Relaxed structures: amorphous Si62P17B16Y5 oxide

A learned potential made each cell by melting and quenching, and DFT then relaxed it at 0 K.

A cell of the glass, with its volume free (B5O66P6Si21Y), relaxed in r2SCAN+rVV10:
99
Lattice="11.2837 0 0 0 11.2837 0 0 0 11.2837" pbc="T T T"
Si 9.86 3.239 0.155
Si 2.814 9.204 0.193
O 1.198 9.096 0.295
O 10.866 10.916 0.384
O 11.238 3.8 0.789
P 11.049 9.425 0.843
O 2.55 3.918 0.931
O 5.357 5.113 0.865
O 8.702 3.408 1.254
O 8.199 10.957 1.336
O 7.962 8.149 1.414
O 3.591 9.303 1.584
Si 1.202 3.612 1.788
O 1.265 2.074 2.307
O 10.897 9.201 2.27
Si 5.671 5.202 2.443
O 8.753 5.814 2.361
Si 8.399 4.255 2.58
Si 7.837 7.121 2.646
O 6.807 4.103 2.839
O 6.279 6.669 2.786
P 8.095 11.249 2.756
O 2.727 0.007 3.037
O 8.613 1.367 3.107
O 1.143 4.59 3.064
Si 3.271 9.791 3.087
O 4.378 4.875 3.326
O 6.564 11.197 3.284
Si 2.22 1.465 3.468
O 3.528 2.391 3.664
O 2.194 8.799 3.703
O 9.233 3.697 3.845
O 8.836 10.345 3.768
O 4.694 9.732 3.924
O 8.344 7.794 4.003
Si 4.023 3.736 4.432
Si 8.982 2.228 4.463
P 5.84 10.558 4.55
Si 1.365 4.971 4.621
O 1.375 1.399 4.832
O 1.338 6.557 4.766
Si 8.413 9.152 4.813
O 10.299 1.623 5.119
Si 1.675 8.091 5.058
O 2.736 4.339 5.217
O 6.84 9.552 5.167
O 7.678 2.147 5.374
O 5.271 3.413 5.363
O 5.391 0.277 5.529
O 0.146 4.317 5.479
B 0.272 1.481 5.614
O 0.338 8.799 5.607
O 2.914 8.217 6.083
O 9.365 9.283 6.068
Si 6.596 3.046 6.227
O 9.072 6.419 6.234
O 7.373 4.516 6.314
B 10.686 9.378 6.404
B 11.048 4.468 6.768
P 8.584 5.243 6.941
O 2.27 10.648 6.89
O 0.443 1.31 6.97
O 9.73 4.154 7.109
Si 3.132 9.292 7.284
O 11.032 10.135 7.506
O 6.27 2.315 7.572
Si 0.958 11.21 7.633
O 0.65 4.866 7.711
O 4.613 9.628 7.654
Y 5.711 0.24 7.901
O 7.703 10.411 8.074
O 8.103 5.55 8.385
O 3.061 6.075 8.523
O 2.215 8.666 8.518
O 3.766 0.917 8.825
Si 1.681 5.206 8.875
O 1.348 0.281 9.219
Si 2.465 7.35 9.399
O 2.074 3.832 9.607
P 7.756 10.479 9.574
P 2.763 0.549 9.84
O 1.123 6.458 9.813
Si 8.166 5.166 9.95
O 9.154 11.038 10.005
O 6.576 11.271 10.061
O 9.407 4.151 10.179
O 7.744 9.024 10.188
O 6.758 4.485 10.342
O 4.579 3.569 10.53
O 8.441 6.549 10.724
O 3.296 7.874 10.698
O 3.142 10.582 10.655
Si 3.016 3.299 10.804
O 2.63 1.683 10.89
B 9.922 0.362 10.958
O 10.005 1.706 11.019
B 5.578 4.39 11.01
Si 8.559 8.072 11.206
O 10.129 8.555 11.202

A cell of the glass, with its volume free (B6O69P6Si21Y2), relaxed in r2SCAN+rVV10:
104
Lattice="11.4965 0 0 0 11.4965 0 0 0 11.4965" pbc="T T T"
P 10.05 4.249 0.11
O 4.558 6.599 0.054
O 8.823 8.925 0.072
O 9.262 2.866 0.157
O 6.995 5.694 0.166
O 7.438 1.142 0.554
O 2.469 4.887 0.612
O 5.999 10.236 0.825
O 10.896 0.186 1.172
O 1.54 1.694 1.306
O 9.801 5.05 1.318
Si 6.559 0.032 1.509
Y 4.593 8.51 1.47
O 11.008 8.694 1.478
O 1.113 6.705 1.759
Si 2.452 5.782 1.972
Si 0.434 0.866 2.179
O 5.377 0.891 2.241
Y 7.98 5.924 2.243
O 2.069 9.12 2.235
O 7.407 3.888 2.317
O 3.49 10.932 2.272
O 3.638 6.696 2.449
Si 0.731 8.142 2.362
O 6.673 7.757 2.561
B 2.239 10.452 2.562
O 7.708 11.29 2.625
B 4.193 0.52 2.806
O 1.216 11.206 3.028
O 1.973 4.582 3.066
O 11.155 1.794 3.249
O 9.381 6.792 3.641
O 5.183 9.363 3.621
Si 6.943 3.613 3.788
P 6.444 8.59 3.834
B 8.067 10.77 3.802
O 3.698 1.173 3.904
O 0.273 8.006 3.903
O 5.418 3.166 3.997
O 7.664 9.498 4.21
P 1.303 4.595 4.448
O 0.01 5.413 4.374
B 11.254 2.325 4.492
O 7.951 2.583 4.522
O 7.019 5.149 4.486
Si 10.71 6.891 4.467
O 8.854 11.494 4.645
O 0.833 3.161 4.796
Si 4.534 2.17 4.894
O 6.389 7.644 5.058
Si 8.814 1.482 5.302
O 10.332 2.063 5.456
O 2.234 5.111 5.486
Si 6.184 6.095 5.526
O 4.617 5.725 5.565
O 5.555 1.23 5.742
O 3.589 3.068 5.832
O 10.518 7.13 6.054
Si 3.724 4.614 6.442
O 8.069 1.281 6.732
Si 6.511 0.924 6.985
O 6.853 6.046 7.017
B 11.073 6.737 7.22
O 6.317 10.861 7.35
O 5.055 4.24 7.474
O 0.91 6.818 7.473
O 2.87 5.074 7.776
Si 6.184 5.12 8.161
O 10.269 6.218 8.196
O 6.032 1.821 8.257
Si 1.956 6.135 8.501
O 5.058 8.794 8.567
O 7.233 3.98 8.729
Si 6.001 10.13 8.746
O 2.886 10.199 8.892
O 2.822 7.379 9.075
Si 3.574 8.737 9.264
P 6.566 2.722 9.389
O 7.427 9.757 9.411
O 5.763 6.023 9.451
O 8.395 7.28 9.58
Si 9.81 6.519 9.684
O 5.192 11.177 9.712
O 7.926 1.947 9.765
O 1.261 5.378 9.762
Si 3.682 10.854 10.199
O 9.634 4.987 10.318
Si 7.782 8.544 10.401
O 2.118 2.893 10.46
O 5.654 2.963 10.489
O 0.409 0.863 10.571
O 10.768 7.472 10.593
O 9.533 0.492 10.765
O 11.068 10.148 10.786
Si 1.549 4.32 10.942
O 3.725 9.287 10.879
O 3.021 0.514 11.025
P 5.907 6.435 10.952
O 6.372 7.969 10.966
P 8.556 1.551 11.12
B 10.942 0.021 11.221
Si 1.738 1.498 11.188
O 0.028 3.871 11.492
Si 10.462 8.844 11.472

A cell of the glass, with its volume free (B5O65P5Si21Y2), relaxed in r2SCAN+rVV10:
98
Lattice="11.3249 0 0 0 11.3249 0 0 0 11.3249" pbc="T T T"
O 7.193 5.824 0.084
O 0.11 11.143 0.08
B 6.241 4.925 0.471
O 9.611 1.667 0.604
O 3.009 4.27 0.675
B 4.164 10.888 0.752
O 9.083 10.393 0.896
Si 10.188 0.222 1.032
Si 8.614 8.862 1.052
O 5.204 10.093 1.241
O 5.238 5.377 1.317
P 0.1 8.087 1.366
O 3.29 0.155 1.572
P 3.764 4.993 1.678
O 9.904 7.991 1.655
O 0.798 6.794 1.879
O 0.708 9.287 1.988
O 7.403 8.803 2.081
O 3.148 6.368 2.195
Si 6.018 9.563 2.507
O 10.701 0.436 2.576
B 1.965 6.855 2.683
Y 1.773 11.065 2.916
O 3.974 4.281 3.065
O 8.357 1.334 3.282
O 10.609 2.954 3.36
O 5.273 8.477 3.431
O 6.418 10.863 3.38
Si 9.922 1.517 3.606
O 1.523 3.657 3.608
O 1.856 7.425 3.892
Si 7.084 0.775 4.111
B 0.283 3.451 4.163
O 6.085 2.021 4.281
Si 2.953 3.962 4.297
O 2.808 9.835 4.267
O 7.961 4.874 4.491
B 5.224 7.65 4.508
O 1.293 0.916 4.653
O 6.195 6.676 4.682
Si 2.721 8.412 4.892
O 10.095 1.083 5.141
O 3.7 2.767 5.086
O 2.797 5.204 5.317
P 6.872 5.415 5.287
O 4.116 7.687 5.31
Si 5.283 2.805 5.429
O 0.052 3.74 5.479
O 5.702 4.387 5.549
O 7.546 0.252 5.604
Si 0.231 0.748 5.803
O 1.806 8.486 6.305
O 6.536 9.313 6.257
O 11.308 10.596 6.425
O 7.305 5.874 6.73
P 7.289 10.484 6.69
O 5.578 2.104 6.828
Si 2.434 5.353 6.892
O 0.942 6.261 6.874
Si 0.441 3.323 7.001
O 0.476 1.718 7.078
O 10.709 8.268 7.091
P 0.843 7.744 7.217
O 8.738 10.116 7.203
O 1.892 3.919 7.408
Si 10.314 9.874 7.446
O 3.487 6.074 7.788
O 6.655 11.286 7.881
O 10.672 3.943 7.994
Si 5.463 1.109 8.078
O 4.002 0.497 8.187
Si 7.508 5.665 8.319
O 1.186 8.004 8.682
O 6.816 4.282 8.781
O 9.047 5.734 8.808
O 3.467 9.364 8.757
O 6.767 6.92 9.049
O 10.68 10.263 8.966
Si 10.348 4.879 9.261
Y 4.192 7.502 9.284
Si 3.31 10.841 9.298
O 1.748 0.02 9.379
O 5.732 1.948 9.417
O 10.742 1.485 9.588
O 0.212 5.86 9.695
Si 0.215 0.075 9.788
O 8.198 2.313 9.845
Si 6.773 3.072 9.868
Si 1.118 7.116 10.105
Si 9.681 2.352 10.462
O 10.094 3.91 10.534
O 2.577 6.941 10.609
Si 6.888 7.268 10.687
O 4.078 11.017 10.706
O 5.466 7.839 11
O 8.196 8.207 10.963
O 0.212 8.055 11.142
O 6.285 3.648 11.315

A cell of the glass, with its volume free (B6O69P6Si21Y2), relaxed in r2SCAN+rVV10:
104
Lattice="11.2096 0 0 0 11.2096 0 0 0 11.2096" pbc="T T T"
O 4.18 5.683 0.131
Y 4.565 0.947 0.171
Si 0.706 0.009 0.355
O 4.452 3.032 0.371
O 8.035 6.37 0.537
O 4.766 9.909 0.469
P 0.746 4.044 0.574
Si 5.076 4.441 0.691
O 10.749 3.079 0.864
O 1.063 7.247 0.865
Si 7.42 7.819 0.888
O 1.354 9.839 0.852
O 5.829 7.762 1.153
P 4.756 8.867 1.54
O 11.048 0.61 1.579
O 10.321 8.856 1.631
Si 0.732 8.579 1.671
O 1.39 4.589 1.756
Si 10.468 2.017 2.094
O 3.536 8.297 2.092
O 5.396 4.787 2.238
O 8.082 8.515 2.182
O 4.498 1.03 2.269
O 8.886 2.055 2.362
B 9.285 9.126 2.449
O 2.361 1.949 2.761
O 5.629 9.577 2.798
B 3.754 1.949 2.88
O 1.037 8.262 3.209
O 11.157 2.346 3.495
O 6.753 2.973 3.522
O 9.38 9.989 3.518
Si 5.456 3.925 3.606
O 4.181 2.972 3.72
Si 8.222 2.444 3.808
Si 1.476 2.495 3.999
P 5.793 9.257 4.274
B 0.952 8.882 4.396
O 8.988 3.682 4.5
O 5.842 7.747 4.526
O 1.287 10.2 4.496
O 8.369 1.024 4.648
O 1.606 3.934 4.683
O 5.471 5.056 4.799
O 7.075 9.897 4.802
Si 8.557 10.648 4.75
O 4.633 9.945 5.009
O 10.405 5.816 5.133
O 7.85 6.083 5.107
O 1.779 1.473 5.238
Si 6.283 6.323 5.352
Si 9.032 4.977 5.476
O 0.496 8.202 5.497
Si 1.453 0.013 5.742
O 5.799 1.794 5.75
Si 0.254 6.67 6
O 9.224 10.152 6.15
O 1.692 5.964 6.199
Si 1.708 4.312 6.253
O 0.059 0.073 6.562
Si 4.173 10.141 6.595
O 2.678 10.682 6.66
O 3.099 3.66 6.793
O 5.934 6.668 6.893
B 10.396 10.28 6.856
O 8.873 4.478 6.977
P 5.77 1.417 7.15
O 0.523 3.889 7.238
O 4.329 8.686 7.196
O 5.162 11.173 7.383
O 10.734 6.834 7.464
O 7.177 1.307 7.824
O 10.719 9.468 7.908
Si 5.292 7.646 8
O 4.987 2.34 8.117
Si 3.564 3.17 8.249
Y 10.075 3.804 8.54
Si 10.354 8.011 8.466
O 6.356 8.763 8.627
O 8.719 8.032 8.665
O 2.632 2.099 9.012
O 8.128 10.397 9.004
O 3.893 4.501 9.064
O 4.327 7.083 9.104
Si 7.68 0.77 9.301
P 7.696 8.964 9.3
O 9.186 1.48 9.359
O 0.221 1.992 9.447
O 6.809 6.405 9.578
B 10.474 1.064 9.734
O 2.057 6.292 9.8
Si 3.615 5.862 9.856
O 10.982 7.65 9.892
B 1.627 2.084 10.021
O 8.698 4.728 9.965
O 6.609 0.893 10.427
O 10.75 11.111 10.382
P 7.511 5.473 10.492
Si 0.752 6.612 10.66
O 1.662 3.344 10.765
O 7.682 8.843 10.819
O 1.896 0.937 10.941
O 0.015 5.143 10.853
O 6.56 4.449 11.147

A cell of the glass, with its volume free (B5O66P6Si21Y), relaxed in r2SCAN+rVV10:
99
Lattice="11.1524 0 0 0 11.1524 0 0 0 11.1524" pbc="T T T"
O 7.938 3.972 0.063
Si 6.147 7.948 0.378
O 4.628 8.365 0.592
Si 3.168 8.979 0.583
O 6.469 6.47 0.9
O 10.306 8.945 1.045
O 3.285 10.485 1.166
Si 7.247 10.507 1.218
O 7.051 8.921 1.307
O 5.83 0.107 1.362
O 1.56 2.001 1.43
O 2.152 8.145 1.49
P 7.986 3.775 1.632
O 3.92 1.853 1.67
B 2.775 2.589 1.673
O 10.441 1.552 1.84
O 7.932 2.226 1.839
Si 4.337 0.307 1.91
O 2.838 3.922 1.945
O 6.554 4.183 2.068
B 0.499 1.974 2.279
O 9.118 4.426 2.285
Si 6.204 5.772 2.348
O 8.34 10.963 2.302
B 1.542 7.372 2.42
Si 9.034 1.235 2.552
O 4.62 5.839 2.644
P 10.543 8.994 2.635
Si 3.224 5.138 2.903
O 2.054 6.221 2.928
O 0.316 7.733 2.908
O 11.146 10.272 3.036
O 9.243 8.596 3.285
O 4.378 0.031 3.522
O 0.683 2.415 3.587
O 7.066 6.297 3.552
O 9.07 1.472 4.131
O 3.347 4.518 4.451
O 2.147 0.604 4.794
Y 8.037 7.67 4.751
Si 3.751 0.598 4.878
Si 1.106 1.809 5.007
O 4.191 2.222 5.001
O 5.978 8.475 5.153
P 3.416 3.455 5.532
Si 9.452 1.15 5.641
O 1.972 2.984 5.841
O 11.025 1.379 5.917
O 3.46 7.478 6.044
O 9.612 6.975 6.123
O 9.059 10.771 6.059
O 4.174 10.993 6.205
Si 5.031 7.903 6.269
O 8.651 2.269 6.519
O 1.1 6.291 6.486
O 10.219 4.452 6.564
O 7.549 4.731 6.587
O 4.092 4.073 6.722
O 5.824 6.484 6.73
Si 10.659 6.036 6.844
O 6.642 10.875 6.871
Si 8.846 3.767 7.058
Si 2.328 7.104 7.156
Si 8.109 10.411 7.323
Si 5.147 10.497 7.389
P 6.654 5.533 7.57
O 4.958 8.9 7.574
O 8.013 8.832 7.747
O 1.695 8.375 7.968
O 4.964 2.331 8.084
B 4.623 3.68 8.111
O 3.154 6.245 8.273
O 5.796 4.609 8.386
O 10.638 6.129 8.494
O 7.589 6.355 8.48
O 8.687 0.097 8.555
O 1.819 10.81 8.629
O 8.655 3.794 8.65
O 5.048 0.108 8.81
B 5.569 1.399 8.847
O 3.639 3.966 9.106
Si 7.823 7.892 9.066
P 1.611 9.458 9.11
O 6.729 1.653 9.532
P 3.077 5.334 9.556
O 1.565 4.988 9.689
O 0.197 9.21 9.759
Si 8.1 0.841 9.854
Si 0.076 5.568 9.888
O 9.083 7.972 10.039
O 6.516 8.168 9.957
Si 9.088 3.49 10.167
O 2.613 8.952 10.198
O 9.229 1.894 10.33
O 10.43 4.305 10.473
O 3.666 5.943 10.74
Si 10.498 8.243 10.766
O 0.085 6.809 10.93
O 7.858 10.83 10.916

A cell of the glass, with its volume free (B5O65P5Si21Y2), relaxed in r2SCAN+rVV10:
98
Lattice="11.1025 0 0 0 11.1025 0 0 0 11.1025" pbc="T T T"
O 4.286 9.624 0.053
Si 9.133 2.491 0.232
O 10.756 2.58 0.346
O 2.985 5.762 0.418
P 1.885 6.774 0.539
O 7.042 5.444 0.631
O 2.332 8.22 0.586
O 0.261 0.135 1.201
Y 5.083 5.902 1.151
Si 0.425 1.748 1.511
Si 3.57 9.369 1.539
O 1.984 2.167 1.703
O 8.464 2.743 1.675
O 1.051 6.384 1.814
O 4.126 7.898 2.252
O 2.264 10.036 2.272
O 6.694 0.911 2.383
O 5.719 4.174 2.425
Si 0.641 10.21 2.425
O 4.707 10.273 2.406
O 0.042 8.679 2.516
O 4.292 1.791 2.749
Si 7.919 1.824 2.877
Si 5.268 0.527 3.017
O 10.908 2.105 2.958
Si 2.773 2.15 3.112
Si 0.619 7.297 3.109
O 8.984 0.88 3.582
O 3.97 5.81 3.577
Si 3.591 7.38 3.708
O 0.058 10.946 3.726
B 10.4 1.068 3.81
P 6.351 4.139 3.781
O 2.686 3.593 3.89
O 2.012 7.562 3.95
O 7.343 2.963 3.961
O 10.722 6.39 3.982
O 2.276 1.099 4.242
O 6.919 5.454 4.258
O 5.457 0.432 4.642
Si 3.761 4.536 4.596
O 5.19 3.767 4.805
O 7.861 8.797 4.811
O 4.545 7.961 4.91
O 9.886 4.009 5.093
O 3.221 9.881 5.13
O 10.542 1.578 5.278
Si 10.283 5.641 5.352
Si 2.644 0.263 5.552
B 4.268 9.152 5.566
O 10.367 9.488 5.71
B 5.163 1.027 5.841
Y 7.145 7.067 5.785
Si 8.74 9.594 5.856
P 10.006 2.768 6.001
O 3.422 5.159 6.023
O 8.267 0.015 6.106
O 9.069 6.285 6.109
O 3.863 1.045 6.318
O 0.52 5.466 6.278
O 1.383 11.061 6.509
O 6.149 1.563 6.617
O 8.64 2.502 6.684
O 5.023 9.444 6.672
Si 0.374 9.84 6.84
Si 7.663 1.183 6.997
O 1.222 8.459 7.1
O 10.989 3.093 7.165
O 8.434 8.843 7.328
Si 0.567 4.531 7.6
Si 3.261 5.344 7.619
O 5.955 6.987 7.664
B 2.388 8.145 7.715
O 2.783 6.853 7.888
B 4.473 9.541 7.934
O 2.092 4.323 8.082
O 3.204 9.142 8.185
O 10.585 10.168 8.171
O 4.661 5.022 8.41
O 7.684 0.823 8.561
Si 9.408 9.113 8.613
O 10.764 5.16 8.75
P 5.748 6.104 8.865
O 5.235 10.114 8.898
O 10.162 7.76 9.009
O 7.091 5.331 9.11
Si 10.535 6.4 9.746
O 8.526 9.726 9.811
Si 7.827 0.074 9.987
O 5.258 6.745 10.126
O 4.128 0.895 10.267
O 8.519 3.576 10.318
P 4.914 10.778 10.307
Si 7.971 5.093 10.525
O 0.863 6.635 10.488
O 9.301 6.023 10.682
O 6.406 10.956 10.771
O 8.762 0.988 10.896
